Relaxed crystal structures

Ba2ZnIrO6 (Fm-3m), relaxed in r2SCAN:
{"group": "Fm-3m", "cell": {"a": 8.093}, "sites": [["Ba", "8c", 0.25, 0.25, 0.25], ["Zn", "4a", 0, 0, 0], ["Ir", "4b", 0.5, 0.5, 0.5], ["O", "24e", 0.2602, 0, 0]]}

K2NaIrO6 (Fm-3m), relaxed in r2SCAN:
{"group": "Fm-3m", "cell": {"a": 8.278}, "sites": [["K", "8c", 0.25, 0.25, 0.25], ["Na", "4b", 0.5, 0.5, 0.5], ["Ir", "4a", 0, 0, 0], ["O", "24e", 0.2217, 0, 0]]}

Cs2KIrO6 (Fm-3m), relaxed in r2SCAN:
{"group": "Fm-3m", "cell": {"a": 8.986}, "sites": [["Cs", "8c", 0.25, 0.25, 0.25], ["K", "4b", 0.5, 0.5, 0.5], ["Ir", "4a", 0, 0, 0], ["O", "24e", 0.2047, 0, 0]]}

Rb2KIrO6 (Fm-3m), relaxed in r2SCAN:
{"group": "Fm-3m", "cell": {"a": 8.841}, "sites": [["Rb", "8c", 0.25, 0.25, 0.25], ["K", "4b", 0.5, 0.5, 0.5], ["Ir", "4a", 0, 0, 0], ["O", "24e", 0.2076, 0, 0]]}

Rb2KIrO6 (C2/m), no spin, relaxed in r2SCAN:
{"group": "C2/m", "cell": {"a": 10.824, "b": 6.238, "c": 6.268, "beta": 125.32}, "sites": [["Rb", "4i", 0.2497, 0, 0.7495], ["K", "2a", 0, 0, 0], ["Ir", "2d", 0, 0.5, 0.5], ["O", "4i", 0.2928, 0, 0.271], ["O", "8j", 0.0111, 0.292, 0.3046]]}
